Relaxed structures from a DFT study of Mo on Ru's site at the coherent twin boundary on (10-11) in Ru (P63/mmc)

They can include metastable forms and reference structures, such as a clean host or a free molecule. Learned potentials proposed many of the starting structures, and made any amorphous part.

A guest at one site (MoRu251), relaxed in r2SCAN:
252
Lattice="0 -9.7272 0 9.465 4.8636 0 0 0 37.0777" pbc="T T T"
Ru 0.003 -4.653 0.805
Ru 5.405 -4.653 0.805
Ru 2.704 -4.637 0.798
Ru 8.112 -4.65 0.802
Ru 1.344 0.212 0.805
Ru 4.064 0.212 0.805
Ru 6.762 0.214 0.802
Mo 2.704 -7.265 1.146
Ru 1.345 -2.405 1.149
Ru 4.064 -2.405 1.149
Ru 6.752 -2.405 1.145
Ru 9.451 -2.4 1.139
Ru 5.422 2.464 1.139
Ru 8.121 2.459 1.145
Ru 1.344 -5.77 2.861
Ru 4.064 -5.77 2.861
Ru 6.763 -5.769 2.854
Ru 0.002 -0.909 2.856
Ru 2.704 -0.906 2.85
Ru 5.407 -0.909 2.856
Ru 8.111 -0.906 2.854
Ru 1.35 -8.4 3.212
Ru -0.001 -3.523 3.2
Ru 2.704 -3.539 3.196
Ru 5.409 -3.523 3.2
Ru 8.115 -3.528 3.2
Ru 4.058 1.327 3.212
Ru 6.759 1.336 3.2
Ru 0.001 -6.906 4.924
Ru 2.704 -6.908 4.919
Ru 5.408 -6.906 4.924
Ru 1.352 -2.043 4.923
Ru 4.057 -2.043 4.923
Ru 6.765 -2.043 4.924
Ru 8.108 2.821 4.924
Ru 6.759 -4.659 5.245
Ru 9.459 -4.663 5.247
Ru 2.704 0.201 5.241
Ru 5.415 0.2 5.247
Ru 8.115 0.204 5.245
Ru 1.356 -4.656 5.25
Ru 4.053 -4.656 5.25
Ru 1.352 -8.035 6.942
Ru 0 -3.17 6.943
Ru 2.704 -3.17 6.942
Ru 5.409 -3.17 6.943
Ru 8.11 -3.17 6.945
Ru 4.057 1.693 6.942
Ru 6.764 1.694 6.945
Ru -0.001 -5.748 7.335
Ru 2.704 -5.748 7.334
Ru 5.409 -5.748 7.335
Ru 1.352 -0.886 7.336
Ru 4.056 -0.886 7.336
Ru 6.759 -0.883 7.331
Ru 8.115 3.981 7.331
Ru 0.001 -9.182 9.221
Ru 1.353 -6.943 9.219
Ru 4.056 -6.943 9.219
Ru 1.352 -4.32 9.218
Ru 4.057 -4.32 9.218
Ru 6.762 -4.318 9.219
Ru -0.001 -2.079 9.22
Ru 2.704 -2.079 9.22
Ru 5.409 -2.079 9.22
Ru 8.113 -2.079 9.22
Ru 2.704 0.544 9.22
Ru 5.408 0.545 9.221
Ru 8.112 0.545 9.219
Ru 6.761 2.785 9.22
Ru 0 -5.749 11.106
Ru 2.704 -5.749 11.105
Ru 5.409 -5.749 11.106
Ru 1.352 -0.885 11.106
Ru 4.056 -0.885 11.106
Ru 6.761 -0.885 11.106
Ru 8.112 3.979 11.106
Ru 1.352 -8.034 11.496
Ru 0 -3.171 11.496
Ru 2.704 -3.17 11.496
Ru 5.409 -3.171 11.496
Ru 8.113 -3.171 11.496
Ru 4.057 1.693 11.496
Ru 6.76 1.693 11.496
Ru 0 -9.524 13.195
Ru 1.352 -4.661 13.195
Ru 4.056 -4.661 13.195
Ru 6.761 -4.66 13.195
Ru 2.704 0.203 13.194
Ru 5.408 0.203 13.195
Ru 8.113 0.203 13.195
Ru 0 -6.907 13.515
Ru 2.704 -6.907 13.515
Ru 5.408 -6.907 13.515
Ru 1.352 -2.044 13.515
Ru 4.056 -2.044 13.515
Ru 6.761 -2.043 13.515
Ru 8.113 2.82 13.515
Ru 1.352 -8.393 15.236
Ru 0 -3.53 15.236
Ru 2.704 -3.53 15.236
Ru 5.409 -3.53 15.236
Ru 8.113 -3.529 15.236
Ru 4.056 1.334 15.236
Ru 6.761 1.334 15.236
Ru 1.352 -5.772 15.582
Ru 4.056 -5.772 15.582
Ru 6.761 -5.772 15.582
Ru 0 -0.908 15.582
Ru 2.704 -0.908 15.582
Ru 5.409 -0.908 15.582
Ru 8.113 -0.908 15.582
Ru 0 -7.266 17.289
Ru 2.704 -7.266 17.289
Ru 1.352 -2.403 17.289
Ru 4.056 -2.403 17.289
Ru 6.761 -2.403 17.289
Ru 5.409 2.461 17.289
Ru 8.113 2.461 17.289
Ru 0 -4.647 17.63
Ru 2.704 -4.647 17.63
Ru 5.409 -4.647 17.63
Ru 8.113 -4.647 17.63
Ru 1.352 0.216 17.63
Ru 4.056 0.216 17.63
Ru 6.761 0.216 17.63
Ru 1.352 -6.138 19.343
Ru 4.056 -6.138 19.343
Ru 6.761 -6.138 19.343
Ru 0 -1.274 19.343
Ru 2.704 -1.274 19.343
Ru 5.409 -1.274 19.343
Ru 8.113 -1.274 19.343
Ru 0 -8.382 19.684
Ru 1.352 -3.519 19.684
Ru 4.056 -3.519 19.684
Ru 6.761 -3.519 19.684
Ru 2.704 1.345 19.684
Ru 5.409 1.345 19.684
Ru 8.113 1.345 19.684
Ru 0 -5.014 21.391
Ru 2.704 -5.013 21.391
Ru 5.409 -5.014 21.391
Ru 8.113 -5.014 21.391
Ru 1.352 -0.15 21.391
Ru 4.056 -0.15 21.391
Ru 6.761 -0.15 21.391
Ru 1.352 -7.256 21.737
Ru 4.056 -7.256 21.737
Ru 0 -2.392 21.737
Ru 2.704 -2.392 21.737
Ru 5.409 -2.392 21.737
Ru 8.113 -2.392 21.737
Ru 6.761 2.471 21.737
Ru 0 -8.742 23.457
Ru 1.352 -3.878 23.457
Ru 4.056 -3.878 23.457
Ru 6.761 -3.878 23.458
Ru 2.704 0.986 23.458
Ru 5.409 0.986 23.457
Ru 8.113 0.986 23.458
Ru 0 -6.124 23.778
Ru 2.704 -6.125 23.778
Ru 5.409 -6.124 23.778
Ru 1.352 -1.261 23.778
Ru 4.056 -1.261 23.778
Ru 6.761 -1.261 23.778
Ru 8.113 3.603 23.778
Ru 1.352 -7.614 25.477
Ru 4.057 -7.614 25.477
Ru 0 -2.751 25.477
Ru 2.704 -2.75 25.477
Ru 5.409 -2.751 25.477
Ru 8.113 -2.751 25.477
Ru 6.761 2.113 25.477
Ru 1.352 -5.036 25.867
Ru 4.056 -5.036 25.867
Ru 6.761 -5.036 25.867
Ru 0 -0.173 25.867
Ru 2.704 -0.173 25.867
Ru 5.409 -0.173 25.867
Ru 8.113 -0.173 25.867
Ru 1.352 -8.706 27.753
Ru -0.001 -6.466 27.755
Ru 2.704 -6.466 27.752
Ru 5.409 -6.466 27.755
Ru 0 -3.843 27.754
Ru 2.704 -3.843 27.753
Ru 5.408 -3.843 27.754
Ru 8.112 -3.843 27.753
Ru 1.352 -1.602 27.753
Ru 4.056 -1.602 27.753
Ru 6.76 -1.603 27.753
Ru 4.056 1.021 27.753
Ru 6.761 1.021 27.753
Ru 8.113 3.261 27.753
Ru 1.353 -5.037 29.639
Ru 4.056 -5.037 29.639
Ru 6.761 -5.036 29.64
Ru 0 -0.172 29.64
Ru 2.704 -0.173 29.639
Ru 5.409 -0.172 29.64
Ru 8.113 -0.173 29.64
Ru 1.353 -7.616 30.031
Ru 4.056 -7.616 30.031
Ru 0 -2.751 30.03
Ru 2.704 -2.751 30.029
Ru 5.409 -2.751 30.03
Ru 8.114 -2.75 30.028
Ru 6.76 2.113 30.028
Ru 0 -6.125 31.726
Ru 2.704 -6.125 31.731
Ru 5.408 -6.125 31.726
Ru 1.352 -1.261 31.727
Ru 4.056 -1.261 31.727
Ru 6.762 -1.262 31.729
Ru 8.112 3.601 31.729
Ru 1.351 -3.877 32.049
Ru 4.057 -3.877 32.049
Ru 9.464 -3.878 32.048
Ru 2.704 0.983 32.049
Ru 5.41 0.985 32.048
Ru 6.759 -3.879 32.052
Ru 8.115 0.984 32.052
Ru 1.351 -7.256 33.769
Ru 4.058 -7.256 33.769
Ru 0 -2.391 33.769
Ru 2.704 -2.392 33.773
Ru 5.408 -2.391 33.769
Ru 8.113 -2.391 33.77
Ru 6.76 2.473 33.77
Ru 2.704 -5.012 34.12
Ru 5.411 -5.009 34.111
Ru 8.115 -5.013 34.116
Ru 1.348 -0.156 34.115
Ru 4.061 -0.156 34.115
Ru 6.758 -0.149 34.116
Ru 9.462 -0.145 34.111
Ru 0.003 -8.382 35.827
Ru 1.351 -3.516 35.826
Ru 4.057 -3.516 35.826
Ru 6.762 -3.521 35.825
Ru 2.704 1.345 35.815
Ru 5.406 1.345 35.827
Ru 8.112 1.343 35.825
Ru 1.34 -6.134 36.161
Ru 4.068 -6.134 36.161
Ru 6.758 -6.14 36.166
Ru 2.704 -1.265 36.173
Ru 5.41 -1.276 36.158
Ru 8.115 -1.276 36.166
Ru 9.464 3.588 36.158

A guest at one site (MoRu251), relaxed in r2SCAN:
252
Lattice="0 -9.7272 0 9.465 4.8636 0 0 0 37.0777" pbc="T T T"
Ru 8.1 -4.65 0.81
Ru 2.712 -4.645 0.8
Ru 5.4 -4.645 0.804
Mo 1.352 0.216 0.805
Ru 4.069 0.213 0.81
Ru 6.769 0.219 0.804
Ru 9.457 0.218 0.8
Ru 2.712 -7.262 1.145
Ru 4.053 -2.397 1.144
Ru 6.76 -2.4 1.147
Ru 9.457 -2.398 1.145
Ru 5.409 2.463 1.147
Ru 8.116 2.467 1.144
Ru 1.352 -2.412 1.152
Ru 1.352 -5.78 2.847
Ru 4.057 -5.77 2.862
Ru 6.763 -5.77 2.854
Ru 2.717 -0.912 2.86
Ru 5.406 -0.906 2.854
Ru 8.112 -0.906 2.862
Ru 9.452 3.952 2.86
Ru 1.352 -8.393 3.21
Ru -0.001 -3.532 3.2
Ru 2.705 -3.532 3.2
Ru 5.409 -3.527 3.201
Ru 8.116 -3.53 3.198
Ru 4.054 1.334 3.198
Ru 6.76 1.336 3.201
Ru 2.709 -6.901 4.925
Ru 5.406 -6.907 4.923
Ru 1.352 -2.045 4.92
Ru 4.059 -2.048 4.928
Ru 6.763 -2.043 4.923
Ru 9.46 -2.038 4.925
Ru 8.11 2.816 4.928
Ru 1.352 -4.66 5.24
Ru 4.056 -4.662 5.245
Ru 6.761 -4.661 5.243
Ru 9.464 -4.66 5.245
Ru 2.705 0.204 5.245
Ru 5.408 0.202 5.243
Ru 8.113 0.202 5.245
Ru 1.352 -8.031 6.943
Ru -0.001 -3.172 6.944
Ru 2.705 -3.172 6.944
Ru 5.407 -3.168 6.94
Ru 8.112 -3.17 6.944
Ru 4.058 1.693 6.944
Ru 6.762 1.695 6.94
Ru 0 -5.748 7.335
Ru 2.704 -5.748 7.335
Ru 5.409 -5.746 7.333
Ru 1.352 -0.884 7.331
Ru 4.057 -0.885 7.335
Ru 6.76 -0.882 7.333
Ru 8.112 3.979 7.335
Ru 0 -9.182 9.218
Ru 1.352 -6.942 9.22
Ru 4.057 -6.942 9.219
Ru 1.352 -4.319 9.222
Ru 4.056 -4.318 9.219
Ru 6.762 -4.32 9.222
Ru 0.001 -2.078 9.22
Ru 2.703 -2.078 9.22
Ru 5.41 -2.079 9.219
Ru 8.112 -2.078 9.219
Ru 2.705 0.545 9.218
Ru 5.407 0.544 9.222
Ru 8.113 0.545 9.219
Ru 6.76 2.784 9.219
Ru 0 -5.748 11.106
Ru 2.705 -5.748 11.106
Ru 5.409 -5.749 11.106
Ru 1.352 -0.885 11.106
Ru 4.056 -0.885 11.105
Ru 6.76 -0.885 11.106
Ru 8.113 3.979 11.105
Ru 1.352 -8.034 11.497
Ru 0 -3.17 11.496
Ru 2.704 -3.17 11.496
Ru 5.408 -3.171 11.496
Ru 8.113 -3.17 11.496
Ru 4.056 1.693 11.496
Ru 6.761 1.693 11.496
Ru 0 -9.524 13.195
Ru 1.352 -4.66 13.195
Ru 4.056 -4.661 13.195
Ru 6.761 -4.661 13.195
Ru 2.704 0.203 13.195
Ru 5.408 0.203 13.195
Ru 8.113 0.203 13.195
Ru 0 -6.907 13.515
Ru 2.704 -6.907 13.515
Ru 5.409 -6.907 13.515
Ru 1.352 -2.043 13.515
Ru 4.056 -2.043 13.515
Ru 6.761 -2.043 13.515
Ru 8.113 2.82 13.515
Ru 1.352 -8.393 15.236
Ru 0 -3.529 15.236
Ru 2.704 -3.529 15.236
Ru 5.408 -3.529 15.236
Ru 8.113 -3.529 15.236
Ru 4.056 1.334 15.236
Ru 6.761 1.334 15.236
Ru 1.352 -5.771 15.582
Ru 4.056 -5.771 15.582
Ru 6.761 -5.771 15.582
Ru 0 -0.908 15.582
Ru 2.704 -0.908 15.582
Ru 5.409 -0.908 15.582
Ru 8.113 -0.908 15.582
Ru 0 -7.266 17.289
Ru 2.704 -7.266 17.289
Ru 1.352 -2.403 17.289
Ru 4.057 -2.403 17.289
Ru 6.761 -2.403 17.289
Ru 5.409 2.461 17.289
Ru 8.113 2.461 17.289
Ru 0 -4.647 17.63
Ru 2.704 -4.647 17.63
Ru 5.409 -4.647 17.63
Ru 8.113 -4.647 17.63
Ru 1.352 0.216 17.63
Ru 4.056 0.216 17.63
Ru 6.761 0.216 17.63
Ru 1.352 -6.138 19.343
Ru 4.056 -6.138 19.343
Ru 6.761 -6.138 19.343
Ru 0 -1.274 19.343
Ru 2.704 -1.274 19.343
Ru 5.408 -1.274 19.343
Ru 8.113 -1.274 19.343
Ru 0 -8.382 19.684
Ru 1.352 -3.519 19.684
Ru 4.056 -3.519 19.684
Ru 6.761 -3.519 19.684
Ru 2.704 1.345 19.684
Ru 5.409 1.345 19.684
Ru 8.113 1.345 19.684
Ru 0 -5.013 21.391
Ru 2.704 -5.013 21.391
Ru 5.409 -5.014 21.391
Ru 8.113 -5.014 21.391
Ru 1.352 -0.15 21.391
Ru 4.056 -0.15 21.391
Ru 6.761 -0.15 21.391
Ru 1.352 -7.256 21.737
Ru 4.056 -7.256 21.737
Ru 0 -2.392 21.737
Ru 2.704 -2.392 21.737
Ru 5.409 -2.392 21.737
Ru 8.113 -2.392 21.737
Ru 6.761 2.472 21.737
Ru 0 -8.742 23.457
Ru 1.352 -3.878 23.458
Ru 4.056 -3.878 23.457
Ru 6.761 -3.878 23.457
Ru 2.704 0.986 23.457
Ru 5.409 0.986 23.457
Ru 8.113 0.986 23.457
Ru 0 -6.124 23.778
Ru 2.704 -6.124 23.778
Ru 5.409 -6.124 23.778
Ru 1.352 -1.261 23.778
Ru 4.056 -1.261 23.778
Ru 6.761 -1.261 23.778
Ru 8.113 3.603 23.778
Ru 1.352 -7.615 25.477
Ru 4.057 -7.615 25.477
Ru 0 -2.751 25.477
Ru 2.704 -2.751 25.477
Ru 5.408 -2.751 25.477
Ru 8.113 -2.751 25.477
Ru 6.761 2.113 25.477
Ru 1.352 -5.036 25.867
Ru 4.056 -5.036 25.867
Ru 6.76 -5.037 25.867
Ru 0 -0.173 25.867
Ru 2.704 -0.173 25.867
Ru 5.409 -0.173 25.867
Ru 8.113 -0.173 25.867
Ru 1.352 -8.706 27.753
Ru 0 -6.466 27.753
Ru 2.705 -6.466 27.753
Ru 5.409 -6.466 27.753
Ru 0 -3.843 27.753
Ru 2.704 -3.843 27.753
Ru 5.408 -3.842 27.753
Ru 8.113 -3.843 27.753
Ru 1.352 -1.603 27.754
Ru 4.056 -1.603 27.752
Ru 6.761 -1.602 27.753
Ru 4.057 1.021 27.753
Ru 6.761 1.021 27.753
Ru 8.114 3.261 27.752
Ru 1.352 -5.038 29.639
Ru 4.057 -5.037 29.64
Ru 6.762 -5.037 29.638
Ru 0 -0.173 29.64
Ru 2.704 -0.173 29.64
Ru 5.407 -0.173 29.638
Ru 8.113 -0.173 29.64
Ru 1.352 -7.615 30.03
Ru 4.056 -7.616 30.03
Ru 0 -2.751 30.03
Ru 2.705 -2.751 30.03
Ru 5.41 -2.752 30.03
Ru 8.114 -2.753 30.03
Ru 6.759 2.112 30.03
Ru 0 -6.123 31.726
Ru 2.704 -6.123 31.726
Ru 5.407 -6.127 31.731
Ru 1.352 -1.263 31.729
Ru 4.057 -1.262 31.728
Ru 6.762 -1.263 31.731
Ru 8.112 3.602 31.728
Ru 1.352 -3.879 32.049
Ru 4.057 -3.88 32.049
Ru 6.758 -3.88 32.048
Ru 5.411 0.984 32.048
Ru 8.113 0.984 32.049
Ru 0 -8.742 32.05
Ru 2.704 0.986 32.05
Ru 1.352 -7.254 33.774
Ru 4.062 -7.254 33.767
Ru 0.003 -2.396 33.764
Ru 2.701 -2.396 33.764
Ru 5.407 -2.394 33.769
Ru 8.108 -2.39 33.767
Ru 6.763 2.47 33.769
Ru 0 -5.014 34.117
Ru 2.704 -5.014 34.117
Ru 5.413 -5.014 34.116
Ru 8.113 -5.015 34.116
Ru 4.056 -0.152 34.116
Ru 6.756 -0.151 34.116
Ru 1.352 -0.15 34.12
Ru 1.352 -3.511 35.83
Ru 4.057 -3.525 35.826
Ru 6.763 -3.52 35.826
Ru 9.463 -3.512 35.813
Ru 5.406 1.343 35.826
Ru 8.112 1.339 35.826
Ru 2.706 1.352 35.813
Ru 1.352 -6.139 36.17
Ru 4.055 -6.136 36.164
Ru 6.759 -6.14 36.167
Ru 2.712 -1.276 36.16
Ru 5.411 -1.277 36.167
Ru 8.115 -1.272 36.164
Ru 9.458 3.587 36.16
